Relaxed structures from a DFT study of an O vacancy near the interface of SiO2 on the polar faces of 4H-SiC

They can include metastable forms and reference structures, such as a clean host or a free molecule. Learned potentials proposed many of the starting structures, and made any amorphous part.

A periodic cell (C182H16O125Si240, charge +1, net moment 1 μB), relaxed in HSE06:
563
Lattice="10.6704 11.089 0 -11.524 11.089 0 -0.8096 0.6209 25.9901" pbc="T T T"
C 4.055 4.631 0.514
C 3.621 15.718 0.507
C 3.164 7.623 0.637
C 2.734 18.711 0.637
C 0.966 5.299 0.734
C -4.951 6.859 0.71
C 6.152 6.861 0.716
C -2.831 9.029 0.714
C 8.27 9.03 0.715
C 7.533 12.134 0.745
C -6.593 12.72 0.669
C 4.504 12.719 0.658
C 0.537 16.386 0.737
C 1.884 2.38 0.778
C -1.088 3.051 0.805
C -1.917 6.067 0.815
C 0.177 8.29 0.815
C -5.798 9.816 0.799
C 5.302 9.815 0.793
C -8.783 10.56 0.777
C 2.312 10.56 0.771
C -0.68 11.203 0.778
C 10.421 11.202 0.783
C -3.566 12.132 0.751
C 1.454 13.468 0.775
C -1.515 14.138 0.806
C -4.495 14.977 0.796
C 6.6 14.978 0.787
C -2.343 17.155 0.82
C -0.248 19.377 0.821
Si 2.748 5.85 1.179
Si -7.899 13.985 1.248
Si 3.195 13.984 1.241
Si 2.318 16.938 1.18
Si -6.228 8.084 1.341
Si 4.872 8.084 1.34
Si -4.068 10.325 1.286
Si 7.031 10.326 1.281
Si -5.792 16.216 1.303
Si 5.3 16.215 1.296
Si 0.603 3.579 1.398
Si -2.366 4.32 1.399
Si -0.231 6.584 1.444
Si -3.251 7.319 1.355
Si 1.89 8.818 1.35
Si -1.123 9.5 1.385
Si -7.067 11.042 1.379
Si 4.03 11.042 1.369
Si 1.026 11.749 1.391
Si -10.068 11.75 1.396
Si -4.931 13.263 1.369
Si 6.165 13.264 1.359
Si 0.175 14.666 1.4
Si -2.79 15.407 1.405
Si -0.656 17.672 1.45
Si -3.674 18.409 1.359
Si 1.465 19.907 1.357
Si -1.546 20.588 1.389
Si -1.896 12.453 1.514
Si 9.202 12.454 1.511
C 2.749 5.842 3.132
C 2.321 16.932 3.135
C -3.226 7.319 3.239
C -6.223 8.072 3.226
C 4.876 8.072 3.225
C 1.903 8.805 3.238
C -4.066 10.314 3.205
C 7.033 10.313 3.2
C 4.032 11.036 3.247
C 6.165 13.241 3.244
C -7.904 13.987 3.175
C 3.19 13.988 3.17
C -5.798 16.2 3.206
C 5.296 16.2 3.199
C -3.649 18.408 3.244
C 1.477 19.894 3.245
C 0.618 3.609 3.275
C -2.365 4.358 3.271
C -0.224 6.572 3.296
C -1.102 9.523 3.268
C -7.063 11.036 3.257
C -10.056 11.757 3.275
C 1.038 11.758 3.271
C -1.924 12.478 3.349
C 9.174 12.477 3.345
C -4.931 13.241 3.254
C 0.189 14.698 3.278
C -2.79 15.447 3.278
C -0.649 17.66 3.304
C -1.525 20.61 3.271
Si 2.34 4.126 3.826
Si 4.447 6.341 3.827
Si -4.508 8.572 3.84
Si 6.591 8.572 3.839
Si 4.88 14.477 3.845
Si 1.911 15.215 3.829
Si 4.019 17.431 3.828
Si 0.21 1.896 3.929
Si -0.655 4.844 3.895
Si -3.664 5.595 3.855
Si 1.495 7.072 3.851
Si -1.52 7.804 3.889
Si -7.492 9.307 3.875
Si 3.604 9.308 3.865
Si 0.615 10.026 3.882
Si -2.374 10.752 3.909
Si 8.725 10.751 3.904
Si -5.355 11.519 3.874
Si 5.742 11.519 3.862
Si -8.34 12.268 3.866
Si 2.756 12.269 3.858
Si -0.219 12.985 3.931
Si -3.227 13.723 3.903
Si 7.869 13.723 3.894
Si -6.216 14.477 3.852
Si -1.08 15.934 3.903
Si -4.088 16.684 3.862
Si 1.069 18.162 3.861
Si -1.943 18.894 3.896
Si 0.192 21.115 3.888
C 2.345 4.126 5.738
C -3.656 5.598 5.748
C 4.455 6.344 5.733
C 1.494 7.075 5.746
C -4.508 8.569 5.74
C 6.592 8.567 5.741
C 4.886 14.473 5.745
C 1.914 15.217 5.744
C 4.026 17.435 5.733
C 0.203 1.898 5.803
C -0.654 4.85 5.773
C -1.514 7.809 5.771
C -7.489 9.307 5.771
C 3.607 9.307 5.758
C 0.62 10.031 5.775
C -2.373 10.761 5.792
C 8.726 10.756 5.785
C -5.353 11.511 5.768
C 5.743 11.509 5.754
C -8.338 12.263 5.769
C 2.757 12.265 5.759
C -0.227 12.989 5.806
C -3.227 13.725 5.786
C 7.871 13.722 5.774
C -6.21 14.471 5.755
C -1.082 15.941 5.785
C -4.081 16.687 5.757
C 1.066 18.165 5.76
C -1.937 18.899 5.78
C 0.198 21.121 5.783
Si 0.642 3.63 6.38
Si -2.369 4.363 6.371
Si 2.762 5.846 6.377
Si -0.216 6.58 6.366
Si -3.233 7.33 6.361
Si -6.211 8.07 6.374
Si 4.884 8.071 6.362
Si -9.187 8.802 6.397
Si 1.907 8.8 6.382
Si -1.087 9.533 6.397
Si -4.082 10.28 6.401
Si 7.016 10.282 6.39
Si -7.058 11.029 6.399
Si 4.037 11.03 6.384
Si -10.039 11.759 6.41
Si 1.057 11.758 6.399
Si -1.943 12.491 6.398
Si 9.154 12.486 6.386
Si -4.938 13.231 6.389
Si 6.159 13.23 6.374
Si -7.91 13.981 6.389
Si 3.188 13.984 6.384
Si 0.211 14.719 6.392
Si -2.795 15.453 6.382
Si -5.793 16.2 6.364
Si 5.303 16.203 6.359
Si 2.338 16.935 6.386
Si -0.643 17.67 6.38
Si -3.655 18.419 6.365
Si -1.509 20.624 6.4
C -2.362 4.361 8.249
C -5.368 5.117 8.243
C -0.21 6.585 8.242
C -3.233 7.338 8.237
C 0.65 3.63 8.259
C 2.759 5.846 8.274
C -6.206 8.071 8.271
C 4.887 8.072 8.257
C -9.185 8.804 8.293
C 1.91 8.801 8.272
C -1.084 9.539 8.28
C -4.081 10.285 8.294
C 7.017 10.288 8.282
C -7.056 11.028 8.3
C 4.038 11.027 8.28
C -10.036 11.762 8.303
C 1.058 11.761 8.286
C -1.942 12.494 8.279
C 9.156 12.483 8.258
C -4.937 13.226 8.28
C 6.158 13.221 8.257
C -7.906 13.974 8.29
C 3.191 13.979 8.281
C 0.213 14.72 8.279
C -2.79 15.454 8.267
C -5.792 16.201 8.257
C 2.337 16.936 8.284
C -0.638 17.675 8.263
C -3.652 18.425 8.25
C -1.502 20.63 8.287
Si -1.053 3.109 8.846
Si -1.932 6.119 8.82
Si 6.569 14.952 8.831
Si -2.355 17.199 8.844
Si 1.052 5.35 8.903
Si -4.929 6.836 8.888
Si -7.901 7.571 8.92
Si 3.189 7.571 8.903
Si 0.201 8.303 8.892
Si -2.797 9.05 8.902
Si -5.784 9.789 8.931
Si 5.311 9.793 8.91
Si -8.754 10.529 8.93
Si 2.337 10.525 8.905
Si -11.753 11.273 8.911
Si -0.655 11.268 8.9
Si -3.646 12.008 8.922
Si 7.453 12.016 8.909
Si 4.461 12.746 8.933
Si -9.609 13.494 8.928
Si 1.491 13.489 8.916
Si -1.493 14.212 8.881
Si -4.515 14.954 8.855
Si -7.498 15.698 8.901
Si 3.613 15.701 8.915
Si 0.635 16.441 8.914
Si -5.362 17.932 8.867
Si -0.221 19.393 8.909
Si -3.219 20.152 8.885
Si -6.635 12.745 8.953
C -1.037 3.095 10.706
C -1.931 6.124 10.667
C 6.562 14.942 10.681
C -4.521 14.954 10.728
C -2.358 17.207 10.715
C 1.051 5.344 10.811
C -4.926 6.836 10.784
C -7.894 7.574 10.825
C 3.194 7.572 10.808
C 0.2 8.295 10.78
C -2.797 9.05 10.797
C -5.78 9.791 10.839
C 5.315 9.795 10.815
C -8.749 10.533 10.826
C 2.337 10.525 10.793
C -11.751 11.281 10.805
C -0.654 11.274 10.785
C -3.639 12.014 10.829
C 7.46 12.023 10.819
C -9.605 13.503 10.837
C 1.494 13.494 10.814
C -1.49 14.211 10.775
C -7.505 15.699 10.807
C 3.619 15.701 10.821
C 0.637 16.436 10.821
C -5.36 17.936 10.763
C -0.223 19.384 10.806
C -3.216 20.167 10.779
C -6.629 12.75 10.894
C 4.462 12.744 10.861
Si -2.359 4.357 11.086
Si -2.796 15.465 11.214
Si -5.792 16.195 11.314
Si -3.64 18.439 11.31
Si -5.318 5.098 11.384
Si 2.751 5.854 11.44
Si -0.257 6.563 11.388
Si -3.21 7.302 11.384
Si 4.892 8.079 11.443
Si -9.183 8.805 11.428
Si 1.898 8.804 11.406
Si -1.075 9.541 11.383
Si -4.07 10.282 11.449
Si 7.021 10.302 11.427
Si -10.037 11.771 11.418
Si 1.058 11.763 11.395
Si -1.924 12.494 11.442
Si 6.186 13.263 11.445
Si 0.21 14.709 11.442
Si -0.661 17.648 11.416
Si -1.494 20.642 11.395
Si -1.502 1.431 11.453
Si 0.607 3.623 11.452
Si -6.186 8.064 11.469
Si -7.052 11.006 11.517
Si 4.025 11.008 11.472
Si -4.9 13.253 11.468
Si -7.918 13.993 11.512
Si 3.185 13.993 11.493
Si 2.353 16.939 11.452
C -2.349 4.337 12.809
C -2.827 15.494 13.039
C -1.065 9.545 13.249
C 1.066 11.761 13.25
C -5.781 16.205 13.212
C -3.637 18.441 13.229
C -5.269 5.085 13.262
C 2.765 5.869 13.344
C -0.283 6.528 13.286
C -3.19 7.269 13.277
C -9.2 8.805 13.3
C 1.881 8.799 13.279
C -4.064 10.285 13.339
C 7.022 10.305 13.314
C -10.027 11.773 13.275
C -0.69 17.602 13.333
C -1.496 20.644 13.265
C -1.504 1.451 13.431
C 0.569 3.623 13.399
C -6.166 8.06 13.41
C 4.907 8.076 13.382
C 4.024 10.99 13.395
C -1.907 12.501 13.376
C -4.859 13.283 13.403
C 6.205 13.274 13.376
C 0.192 14.694 13.353
Si -4.067 16.71 13.435
C 2.374 16.953 13.354
C -7.036 10.997 13.47
C -7.918 14.027 13.488
C 3.174 14.011 13.456
Si -0.897 4.792 13.838
Si -3.449 5.437 13.786
Si -1.495 7.807 13.836
Si -1.907 18.903 13.837
Si -2.732 2.884 13.871
Si -6.526 6.301 13.92
Si 4.501 6.339 13.904
Si 1.409 7.082 13.886
Si 6.63 8.583 13.938
Si 0.626 10.045 13.872
Si -10.462 10.052 13.888
Si -2.343 10.748 13.914
Si 8.735 10.777 13.929
Si -3.087 13.87 13.932
Si -1.205 15.829 13.905
Si 1.026 18.17 13.907
Si 0.234 1.875 13.996
Si 2.237 4.207 14.039
Si -4.421 8.526 13.963
Si 3.546 9.234 14.023
Si -5.298 11.544 14.032
Si 5.743 11.536 13.958
Si -8.346 12.245 13.993
Si 2.74 12.241 13.959
Si -0.18 12.951 13.969
Si -6.142 14.515 13.966
Si 4.937 14.51 13.955
Si 1.849 15.284 14.024
Si -7.521 9.218 14.055
C -2.368 4.408 15.127
H 1.26 7.159 15.334
C -2.155 14.893 15.287
H 0.865 18.244 15.354
O -6.296 6.159 15.546
O 4.78 6.18 15.518
O -1.544 7.932 15.464
O -10.423 10.216 15.529
O 0.677 10.212 15.514
O -2.329 10.496 15.544
O -2.026 18.994 15.457
O 1.936 4.514 15.639
O -4.09 8.562 15.59
O 6.973 8.555 15.557
O 3.329 8.939 15.636
O 8.732 10.489 15.555
O 5.641 11.516 15.572
O -5.199 11.725 15.649
O -8.57 12.128 15.619
O 2.516 12.123 15.587
O -0.011 12.737 15.628
O 5.105 14.719 15.582
O -5.877 14.808 15.571
O 1.55 15.581 15.632
O 0.43 1.658 15.655
O -7.762 8.927 15.662
Si -2.59 8.991 16.123
Si -3.059 20.072 16.115
H -2.384 4.448 16.212
Si -9.998 11.632 16.23
Si 1.09 11.634 16.21
H -2.189 14.971 16.367
Si -6.353 16.043 16.514
Si 4.761 15.998 16.513
H -1.396 12.771 16.952
H -0.701 1.77 17.096
Si 2.373 5.141 17.076
O 2.449 6.754 17.077
Si -8.013 8.235 17.125
Si 3.073 8.255 17.102
Si 5.802 11.818 17.138
Si 1.971 16.209 17.08
O 2.031 17.824 17.093
Si -5.119 11.948 17.261
O 7.028 12.847 17.304
O -7.676 15.621 17.324
O 3.446 15.632 17.373
O -4.839 5.282 17.654
O -2.329 8.921 17.688
O 4.467 12.519 17.737
O -6.511 12.678 17.733
O -5.334 16.433 17.689
O -2.796 19.976 17.674
O -6.558 8.197 17.807
O 4.529 8.192 17.782
O 6.086 10.384 17.849
O -9.885 11.476 17.825
O 1.186 11.496 17.811
O -1.841 12.5 17.762
O -1.086 1.538 17.95
O -5.025 10.422 17.853
O 2.072 9.108 18.04
O -9.027 9.079 18.058
O 1.495 4.606 18.318
Si -3.246 13.079 18.293
O 1.072 15.647 18.299
Si 8.17 13.234 18.38
O -3.106 14.728 18.421
O -2.405 3.766 18.5
Si -5.511 9.09 18.64
Si 5.578 9.06 18.637
O -2.665 17.459 18.589
O -2.161 6.452 18.71
Si -2.706 7.965 18.932
Si -9.634 10.296 18.937
Si 1.465 10.322 18.928
Si -3.152 18.982 18.898
O -4.313 8.083 19.041
O -4.756 19.136 19.045
Si -6.99 13.344 19.136
Si 4.13 13.287 19.128
Si -5.235 5.027 19.246
O -8.566 13.683 19.209
O 2.57 13.672 19.241
Si -5.719 16.189 19.291
O 5.054 14.558 19.389
Si -2.94 16.05 19.374
Si -2.422 5.049 19.491
O -6.146 14.652 19.483
Si 1.868 3.701 19.627
Si 1.452 14.759 19.618
O -0.376 21.072 19.64
O 0.063 10.014 19.653
H 4.375 17.002 19.718
O -3.458 12.44 19.772
O 7.724 12.538 19.769
H -6.747 17.112 19.762
O -6.226 9.582 19.986
O 4.86 9.554 19.979
O -3.897 5.219 20.133
O 2.508 10.657 20.14
O 0.109 14.015 20.132
O -4.345 16.327 20.133
O 0.515 2.993 20.156
O -8.603 10.639 20.156
O -2.426 19.54 20.213
O -2.029 8.549 20.258
O 4.532 12.244 20.283
O -6.608 12.265 20.262
O -1.774 15.81 20.451
O -1.348 4.796 20.661
Si -7.057 10.775 20.662
Si 4.053 10.759 20.663
Si -1.006 9.66 20.813
O 1.981 15.707 20.849
Si -1.456 20.699 20.781
O 2.429 4.625 20.862
O 9.169 10.873 21.245
Si -0.969 14.618 21.194
Si -0.521 3.548 21.283
O -1.88 10.93 21.298
Si -2.892 12.196 21.258
Si 8.232 12.197 21.257
O -1.521 2.369 21.72
O -2.011 13.496 21.67
O 1.051 6.661 21.761
O 0.62 17.76 21.751
O -0.224 8.993 22.064
Si 1.191 16.292 22.145
O -0.682 20.071 22.058
Si 1.65 5.208 22.168
O -6.607 10.696 22.215
O 4.507 10.667 22.215
O -4.19 11.998 22.222
O 6.913 11.999 22.196
O -0.081 15.284 22.396
O 0.413 4.172 22.472
Si 0.205 7.612 22.76
Si -0.231 18.7 22.757
Si -5.493 11.513 23.075
Si 5.615 11.512 23.061
O -1.119 6.78 23.222
O -1.548 17.856 23.221
O 2.53 5.458 23.503
O 2.061 16.509 23.496
O 4.79 12.642 23.838
O -6.305 12.644 23.86
O 1.161 7.899 24.041
O 0.727 18.994 24.035
O -2.271 4.46 24.129
O -2.707 15.549 24.136
O 3.711 14.783 24.248
O -1.344 2.035 24.343
O -6.062 6.001 24.309
O -7.168 8.202 24.285
O -4.426 8.234 24.307
O 3.937 8.196 24.29
O 2.364 10.115 24.348
O -4.955 10.628 24.302
O 6.159 10.643 24.297
O -1.779 13.122 24.329
O -7.384 14.785 24.256
O -6.46 17.087 24.324
O -4.847 19.331 24.308
O -8.734 10.118 24.352
O -2.401 10.38 24.359
O -11.104 11.256 24.357
O -0.011 11.253 24.353
O -8.9 12.677 24.394
O 2.196 12.672 24.384
O -2.818 21.471 24.361
Si -1.507 5.873 24.493
Si -1.937 16.958 24.497
Si 3.226 16.248 24.602
Si -7.848 16.255 24.615
Si -5.795 7.514 24.832
Si 5.314 7.516 24.838
Si -8.666 8.565 24.775
Si 2.437 8.562 24.776
Si -3.794 9.667 24.849
Si 7.311 9.673 24.85
Si -7.444 13.289 24.775
Si 3.654 13.285 24.761
Si -9.605 11.328 24.925
Si 1.49 11.324 24.918
Si -1.477 11.632 24.904
Si 9.626 11.633 24.911
Si -2.306 3.122 25.072
Si -2.734 14.207 25.072
O -0.1 5.659 25.314
O -0.53 16.747 25.318
O -2.538 6.765 25.374
O -4.08 13.225 25.367
O 7.016 13.231 25.361
O -2.964 17.855 25.379
H 0.994 3.009 25.674
H -0.653 8.866 25.711
H 4.464 10.446 25.691
H -6.637 10.45 25.696
H 0.56 14.099 25.672
H -5.274 15.583 25.691
H 5.819 15.586 25.682
H -1.076 19.952 25.717
